Relaxed structures from a DFT study of the midpoint of the slip by 1/6[11-2] on (111) in a random fcc Ag0.833Zn0.167 alloy

They can include metastable forms and reference structures, such as a clean host or a free molecule. Learned potentials proposed many of the starting structures, and made any amorphous part.

The alloy (Ag60Zn12), relaxed in r2SCAN with the slip held at 50% of its length:
72
Lattice="8.6171 -4.9751 0 0 9.9502 0 0.7181 0.4146 14.1438" pbc="T T T"
Ag 2.888 3.381 1.145
Ag 1.524 5.856 1.139
Ag 5.672 -1.723 1.227
Ag 8.637 -1.662 1.177
Ag 4.3 0.801 1.199
Ag 7.212 0.79 1.17
Ag 1.416 0.857 1.171
Ag 5.758 3.304 1.207
Ag 8.645 3.334 1.161
Zn 4.329 5.789 1.205
Ag 7.148 5.826 1.239
Zn 2.84 8.35 1.186
Ag 2.952 6.658 3.444
Zn 8.653 -3.315 3.518
Ag 7.2 -0.885 3.532
Ag 4.313 -0.824 3.548
Ag 8.619 1.645 3.519
Ag 2.838 1.686 3.537
Ag 5.746 1.676 3.531
Ag 4.321 4.212 3.523
Ag 1.455 9.133 3.512
Ag 1.432 4.173 3.584
Ag 7.21 4.214 3.554
Zn 5.79 6.644 3.569
Ag 7.198 -2.476 5.842
Ag 1.477 7.366 5.841
Ag 2.862 -0.03 5.946
Ag 5.767 0.017 5.878
Zn 8.608 0.004 5.885
Ag 1.428 2.536 5.897
Ag 4.297 2.516 5.882
Ag 7.216 2.486 5.87
Zn 2.882 4.945 5.871
Ag 5.73 4.987 5.877
Ag 8.655 5.008 5.869
Ag 4.303 7.431 5.855
Ag 5.695 -1.664 8.216
Zn 1.44 0.84 8.198
Ag 7.185 0.816 8.191
Ag 5.765 3.312 8.242
Ag 8.694 3.328 8.181
Ag 1.448 5.773 8.179
Ag 4.294 5.81 8.21
Ag 7.229 5.803 8.238
Zn 2.881 8.261 8.224
Ag 8.642 -1.694 8.258
Ag 4.224 0.803 8.265
Ag 2.872 3.307 8.253
Zn 8.555 -3.336 10.516
Ag 7.22 -0.854 10.547
Zn 1.412 4.149 10.546
Ag 1.439 9.151 10.46
Ag 4.283 -0.851 10.595
Ag 5.697 1.643 10.568
Ag 8.604 1.634 10.552
Ag 2.703 1.727 10.643
Ag 4.254 4.165 10.616
Ag 7.185 4.156 10.599
Ag 2.842 6.597 10.581
Ag 5.774 6.638 10.602
Ag 7.923 -2.098 12.946
Ag 0.695 0.461 12.882
Ag 0.845 5.325 12.916
Ag 3.572 0.428 13.007
Ag 6.478 0.376 12.979
Zn 2.174 2.925 13.024
Ag 4.976 2.897 12.986
Ag 7.89 2.87 12.992
Zn 3.608 5.404 12.986
Ag 2.139 7.904 12.95
Ag 6.388 5.379 13.051
Ag 4.959 7.833 13.073

The alloy (Ag60Zn12), relaxed in r2SCAN with the slip held at 50% of its length:
72
Lattice="8.6206 -4.9771 0 0 9.9542 0 -0.7184 0.4148 14.1436" pbc="T T T"
Ag 7.868 3.625 1.224
Ag 2.141 3.752 1.248
Ag 6.455 -3.727 1.323
Ag 5.022 -1.236 1.346
Ag 7.887 -1.15 1.321
Ag 0.707 1.235 1.288
Ag 3.607 1.225 1.331
Ag 3.504 6.191 1.343
Zn 6.444 1.267 1.351
Ag 5.009 3.732 1.365
Zn 0.698 6.223 1.365
Ag 2.13 8.664 1.388
Ag 7.951 2.071 3.623
Ag 0.805 4.608 3.635
Ag 7.9 -2.847 3.662
Ag 3.539 -0.417 3.726
Ag 6.444 -0.38 3.658
Ag 2.139 2.108 3.691
Ag 5.032 2.109 3.676
Zn 3.604 4.557 3.667
Ag 6.46 4.585 3.668
Ag 4.934 7.029 3.685
Zn 2.147 7.054 3.702
Ag 0.711 9.542 3.673
Ag 7.945 -4.517 5.993
Ag 6.473 -2.067 6.008
Ag 5.026 0.442 6.017
Ag 7.936 0.402 6.003
Zn 2.164 0.455 5.996
Zn 0.706 2.927 6.016
Ag 3.529 2.9 6.015
Ag 6.507 2.925 6.042
Ag 2.158 5.399 5.969
Ag 5.004 5.382 6.003
Ag 3.549 -2.02 6.068
Ag 0.748 7.95 6.062
Ag 7.951 -1.247 8.347
Ag 0.767 1.17 8.273
Ag 3.574 1.177 8.34
Ag 6.502 6.17 8.343
Ag 5.055 -1.263 8.382
Ag 6.481 1.266 8.371
Ag 5.004 3.717 8.379
Zn 7.887 3.724 8.356
Ag 2.137 3.77 8.386
Ag 3.583 6.232 8.385
Ag 0.72 6.307 8.389
Zn 2.187 8.677 8.395
Ag 0.749 9.479 10.619
Ag 7.94 -2.91 10.668
Ag 3.596 -0.459 10.718
Ag 6.51 -0.427 10.723
Ag 2.161 2.104 10.676
Ag 5.008 2.067 10.745
Ag 7.9 2.063 10.74
Zn 3.588 4.541 10.69
Ag 6.459 4.515 10.689
Zn 0.721 4.555 10.679
Ag 5.048 7.002 10.714
Ag 2.162 6.925 10.781
Ag 0.721 2.933 12.987
Zn 6.454 2.886 13.023
Ag 3.57 2.953 13.043
Zn 2.183 5.38 13.028
Ag 4.991 5.358 13.035
Ag 7.877 5.364 13.002
Ag 6.468 -2.067 13.063
Ag 2.137 0.413 13.051
Ag 5.084 0.49 13.133
Ag -0.62 5.415 13.068
Ag 0.702 7.864 13.128
Ag 3.584 7.871 13.085

The alloy (Ag60Zn12), relaxed in r2SCAN with the slip held at 50% of its length:
72
Lattice="8.6206 -4.9771 0 0 9.9542 0 0 -0.8295 14.1416" pbc="T T T"
Ag 2.834 -1.645 1.234
Ag 1.393 0.833 1.232
Ag 4.28 0.818 1.213
Zn 7.167 0.808 1.194
Ag 8.583 3.18 1.221
Zn 1.479 5.81 1.225
Ag 7.151 -4.168 1.272
Ag 5.75 -1.626 1.256
Ag 5.738 3.257 1.277
Ag 0.002 3.401 1.287
Ag 2.873 3.354 1.255
Ag 4.221 5.826 1.257
Ag 0.049 5.809 3.515
Ag 5.78 0.889 3.576
Ag 8.619 -4.096 3.683
Ag 4.266 -1.657 3.677
Ag 7.163 -1.656 3.683
Ag 2.872 0.861 3.681
Ag 1.5 3.33 3.695
Zn 4.315 3.315 3.663
Ag 7.172 3.373 3.674
Zn 2.844 5.809 3.665
Ag 5.64 5.788 3.678
Ag 1.444 8.299 3.674
Ag 7.19 -3.318 6.023
Zn 2.884 -0.789 5.972
Ag 5.734 -0.793 5.981
Zn 1.429 1.681 6.027
Ag 4.265 1.66 5.985
Ag 7.223 1.671 6.002
Ag 0.027 4.143 5.998
Ag 5.728 4.144 6.005
Ag 2.887 4.164 5.966
Ag 1.454 6.69 6.034
Ag 4.259 6.701 6.04
Ag 0.044 9.157 6.003
Ag 1.485 -0.076 8.27
Ag 4.286 -0.063 8.31
Ag 7.191 0.018 8.346
Ag 5.773 -2.506 8.362
Ag 0.056 2.486 8.353
Ag 2.864 2.533 8.367
Ag 5.729 2.477 8.365
Zn 8.591 2.466 8.353
Ag 7.229 4.924 8.358
Ag 4.31 4.998 8.365
Ag 1.435 5.064 8.371
Zn 2.898 7.425 8.371
Ag 1.46 8.23 10.593
Ag 4.307 -1.7 10.669
Ag 7.232 -1.681 10.708
Ag 0.048 0.818 10.695
Ag 5.726 0.828 10.709
Ag 8.609 0.809 10.72
Ag 2.875 0.883 10.659
Zn 1.434 3.319 10.698
Zn 4.314 3.31 10.675
Ag 7.177 3.269 10.706
Ag 5.772 5.756 10.706
Ag 2.889 5.662 10.753
Ag 2.862 -0.814 12.987
Ag 1.443 1.713 13.021
Ag 4.3 1.709 13.007
Zn 7.175 1.66 13.041
Ag 5.7 4.112 13.044
Ag 8.599 4.089 13.035
Ag 1.457 6.612 13.043
Ag 4.322 6.639 13.041
Ag 7.199 -3.338 13.068
Ag 5.796 -0.781 13.053
Zn 2.873 4.135 13.054
Ag 0.047 4.191 13.089

The alloy (Ag60Zn12), relaxed in r2SCAN with the slip held at 50% of its length:
72
Lattice="8.6206 -4.9771 0 0 9.9542 0 0.7184 0.4148 14.1365" pbc="T T T"
Ag 1.41 0.841 1.225
Zn 7.171 0.821 1.23
Ag 8.574 3.226 1.163
Ag 2.859 3.331 1.247
Ag 5.756 3.28 1.177
Zn 1.451 5.803 1.245
Ag 4.237 5.778 1.239
Ag 7.154 5.818 1.222
Ag 5.736 -1.628 1.269
Ag 8.629 -1.564 1.266
Ag 4.272 0.816 1.259
Ag 2.843 8.257 1.272
Ag 8.671 1.632 3.515
Ag 5.78 1.677 3.513
Zn 4.369 4.137 3.489
Zn 2.84 6.682 3.527
Ag 1.386 9.118 3.541
Ag 8.589 -3.28 3.551
Ag 7.177 -0.809 3.581
Ag 1.58 4.203 3.647
Ag 7.143 4.166 3.564
Ag 5.626 6.626 3.605
Ag 4.24 -0.815 3.683
Ag 2.885 1.706 3.746
Ag 3.568 5.385 5.797
Ag 0.792 0.462 5.948
Ag 4.924 2.895 5.909
Ag 7.932 -2.058 6.004
Zn 3.617 0.421 6.047
Ag 6.442 0.452 5.977
Ag 7.933 2.934 5.988
Ag 0.716 5.4 6.015
Ag 6.464 5.4 5.997
Ag 2.207 7.933 5.982
Ag 5.028 -2.025 6.084
Zn 2.12 2.935 6.078
Ag 7.95 -3.791 8.324
Ag 2.191 1.166 8.274
Ag 5.006 1.194 8.308
Ag 7.91 1.274 8.344
Ag 6.435 3.71 8.33
Ag 3.576 3.777 8.321
Ag 5.02 6.218 8.338
Ag 2.168 6.307 8.334
Zn 0.703 8.687 8.306
Zn 3.616 -1.282 8.367
Ag 6.503 -1.254 8.374
Ag 0.769 3.739 8.368
Ag 2.182 -0.476 10.591
Ag 3.587 2.126 10.647
Zn 5.021 4.537 10.644
Ag 6.488 -2.953 10.677
Ag 5.024 -0.45 10.678
Ag 7.949 -0.422 10.713
Ag 0.754 2.063 10.678
Ag 6.445 2.074 10.704
Ag 7.899 4.509 10.66
Zn 2.158 4.556 10.684
Ag 3.614 6.908 10.729
Ag 0.721 7.031 10.698
Ag 5.04 -2.081 13.043
Ag 7.909 -2.078 13.044
Ag 0.702 0.367 13
Ag 3.587 0.421 13.01
Ag 5.004 2.941 12.99
Zn 7.898 2.899 12.999
Ag 2.154 2.957 13.001
Zn 3.592 5.372 13.035
Ag 6.416 5.356 12.981
Ag 2.192 7.854 13.033
Ag 6.511 0.47 13.073
Ag 0.767 5.449 13.083

The alloy (Ag60Zn12), relaxed in r2SCAN with the slip held at 50% of its length:
72
Lattice="8.6206 -4.9771 0 0 9.9542 0 -0.7184 0.4148 14.1468" pbc="T T T"
Ag 5.741 -1.634 1.23
Ag 1.409 0.83 1.2
Ag 4.293 0.82 1.224
Zn 7.168 0.829 1.234
Ag 2.856 3.345 1.187
Ag 5.757 3.281 1.189
Ag -0.012 3.397 1.237
Zn 1.433 5.813 1.227
Ag 4.232 5.779 1.234
Ag 7.169 5.812 1.208
Ag -0.033 8.209 1.166
Ag 2.837 8.252 1.263
Zn 4.335 4.14 3.531
Ag 1.507 4.196 3.538
Ag 0.048 6.627 3.525
Ag 5.676 6.618 3.548
Ag 1.428 -0.824 3.576
Ag 4.257 -0.821 3.606
Ag 7.155 -0.788 3.571
Ag -0.011 1.707 3.577
Ag 2.851 1.692 3.59
Ag 5.756 1.699 3.556
Ag 7.173 4.159 3.551
Zn 2.87 6.638 3.552
Ag 2.89 4.989 5.831
Ag 4.319 -2.46 5.898
Ag 7.201 -2.459 5.924
Ag 0.021 0.019 5.921
Zn 2.841 0.03 5.9
Ag 5.706 0.048 5.933
Zn 1.404 2.522 5.889
Ag 4.234 2.498 5.888
Ag 0.035 4.976 5.923
Ag 5.73 4.963 5.874
Ag 1.515 7.519 5.923
Ag 7.228 2.51 5.964
Ag 5.064 -1.29 8.344
Ag 3.579 1.145 8.261
Ag 0.754 1.216 8.269
Ag 5.016 3.713 8.33
Zn 7.893 3.736 8.337
Ag 2.139 3.754 8.276
Ag 3.579 6.219 8.314
Ag 6.517 6.157 8.304
Ag 0.704 6.324 8.342
Zn 2.201 8.675 8.327
Ag 7.933 -1.217 8.377
Ag 6.469 1.267 8.358
Ag 2.159 2.129 10.626
Zn 3.582 4.541 10.63
Ag 0.751 9.481 10.57
Ag 7.937 -2.918 10.666
Ag 3.592 -0.454 10.658
Ag 6.504 -0.427 10.713
Ag 5.001 2.074 10.699
Ag 7.9 2.054 10.707
Ag 6.457 4.51 10.666
Zn 0.734 4.558 10.662
Ag 2.177 6.917 10.712
Ag 5.048 6.992 10.665
Ag 3.6 -2.078 13.03
Ag 6.469 -2.087 13.029
Ag 2.153 0.422 12.993
Ag 3.57 2.944 12.982
Zn 6.461 2.901 13.014
Ag 0.713 2.951 12.979
Ag 7.886 5.338 12.991
Zn 2.157 5.384 13.014
Ag 4.976 5.357 12.99
Ag 0.757 7.857 13.026
Ag 5.078 0.472 13.06
Ag 7.953 0.468 13.078

The alloy (Ag60Zn12), relaxed in r2SCAN with the slip held at 50% of its length:
72
Lattice="8.6206 -4.9771 0 0 9.9542 0 0 -0.8295 14.1385" pbc="T T T"
Ag 8.579 3.223 1.136
Ag 7.172 -4.139 1.195
Ag 2.834 -1.709 1.227
Ag 5.743 -1.633 1.205
Ag 1.412 0.825 1.185
Ag 4.285 0.815 1.206
Zn 7.147 0.83 1.218
Ag 2.861 3.35 1.201
Ag 5.752 3.286 1.184
Ag -0.001 3.401 1.232
Zn 1.441 5.814 1.223
Ag 4.245 5.786 1.238
Ag 8.619 -3.259 3.549
Ag 1.429 -0.832 3.539
Ag 7.162 -0.792 3.539
Ag 5.743 1.699 3.532
Ag 7.168 4.168 3.533
Ag 0.04 6.623 3.503
Ag 5.67 -3.334 3.554
Ag 4.255 -0.832 3.575
Ag 2.854 1.698 3.591
Zn 4.333 4.132 3.552
Ag 1.52 4.204 3.56
Zn 2.87 6.634 3.579
Zn 2.882 0.052 5.85
Ag 7.209 -2.48 5.894
Ag 4.28 -2.437 5.908
Ag 0.045 0.044 5.858
Ag 5.744 0.034 5.875
Zn 1.428 2.524 5.943
Ag 4.236 2.494 5.918
Ag 7.209 2.51 5.913
Ag 0.03 4.959 5.914
Ag 2.873 4.969 5.901
Ag 5.724 4.969 5.876
Ag 1.464 7.519 5.905
Ag 7.211 -4.216 8.222
Zn 2.925 -1.667 8.172
Ag 5.801 -1.677 8.24
Ag 1.477 0.705 8.158
Ag 4.299 0.739 8.2
Zn 8.569 3.315 8.176
Ag 4.291 5.86 8.243
Ag 7.209 0.854 8.253
Ag 0.072 3.298 8.288
Ag 5.693 3.302 8.279
Ag 1.442 5.952 8.276
Ag 2.858 3.327 8.412
Ag 1.466 8.25 10.452
Ag 4.284 -1.693 10.588
Ag 0.043 0.848 10.63
Ag 2.874 0.928 10.615
Ag 7.221 3.281 10.605
Ag 5.759 5.752 10.639
Ag 7.2 -1.675 10.681
Ag 5.734 0.847 10.668
Zn 1.4 3.309 10.738
Zn 4.35 3.297 10.695
Ag 2.887 5.591 10.711
Ag 0.002 5.745 10.702
Ag 2.869 -0.828 12.942
Ag 7.192 -3.333 13.006
Ag 5.784 -0.776 13.023
Ag 1.433 1.699 12.985
Ag 4.292 1.695 12.978
Zn 7.179 1.664 12.977
Ag 5.714 4.111 12.974
Ag 8.613 4.094 12.951
Ag 1.47 6.624 12.976
Ag 4.318 6.629 12.989
Zn 2.874 4.141 13.051
Ag 0.034 4.208 13.085

The alloy (Ag60Zn12), relaxed in r2SCAN with the slip held at 50% of its length:
72
Lattice="8.6206 -4.9771 0 0 9.9542 0 0.7184 0.4148 14.1411" pbc="T T T"
Ag 8.577 3.235 1.141
Ag 2.857 3.333 1.139
Ag 5.738 -1.634 1.195
Ag 8.624 -1.579 1.196
Ag 1.411 0.83 1.164
Ag 4.294 0.819 1.179
Zn 7.179 0.829 1.204
Ag 5.745 3.278 1.179
Zn 1.437 5.814 1.194
Ag 4.227 5.782 1.25
Ag 7.177 5.826 1.212
Ag 2.828 8.247 1.228
Ag 8.62 -3.261 3.544
Ag 7.167 -0.794 3.515
Ag 8.67 1.65 3.491
Ag 5.752 1.69 3.518
Zn 4.34 4.131 3.532
Ag 1.529 4.201 3.51
Ag 7.161 4.167 3.536
Ag 1.425 9.126 3.542
Ag 4.252 -0.832 3.567
Ag 2.858 1.694 3.558
Zn 2.855 6.648 3.565
Ag 5.656 6.624 3.556
Ag 2.881 4.992 5.838
Ag 7.193 -2.485 5.878
Zn 2.881 0.041 5.851
Ag 5.742 0.024 5.864
Ag 8.655 -0.016 5.869
Zn 1.428 2.517 5.877
Ag 4.255 2.492 5.876
Ag 7.22 2.507 5.905
Ag 5.726 4.974 5.879
Ag 8.658 5.015 5.863
Ag 1.46 7.527 5.927
Ag 4.265 7.522 5.926
Ag 1.483 0.762 8.133
Ag 5.777 -1.683 8.235
Ag 8.67 -1.666 8.207
Ag 4.285 0.762 8.177
Ag 7.202 0.847 8.225
Zn 8.591 3.302 8.231
Ag 2.861 3.361 8.245
Ag 7.23 5.746 8.24
Zn 2.895 8.259 8.231
Ag 5.737 3.313 8.255
Ag 4.304 5.823 8.253
Ag 1.435 5.897 8.27
Ag 4.287 -0.892 10.534
Ag 2.89 1.705 10.536
Zn 1.403 4.146 10.528
Zn 4.318 4.142 10.542
Ag 1.469 9.069 10.459
Ag 8.687 -3.294 10.559
Ag 7.212 -0.837 10.576
Ag 5.707 1.628 10.553
Ag 8.61 1.654 10.638
Ag 7.197 4.103 10.637
Ag 5.783 6.583 10.589
Ag 2.902 6.472 10.667
Ag 2.127 2.935 12.906
Ag 5.001 2.967 12.896
Ag 0.688 10.295 12.947
Ag 5.023 -2.083 12.993
Ag 7.897 -2.083 12.995
Ag 3.597 0.415 12.962
Ag 6.533 0.491 13.017
Zn 7.888 2.895 13.013
Ag 0.784 5.424 13.016
Zn 3.623 5.388 13.033
Ag 6.443 5.381 13.042
Ag 2.168 7.857 12.979
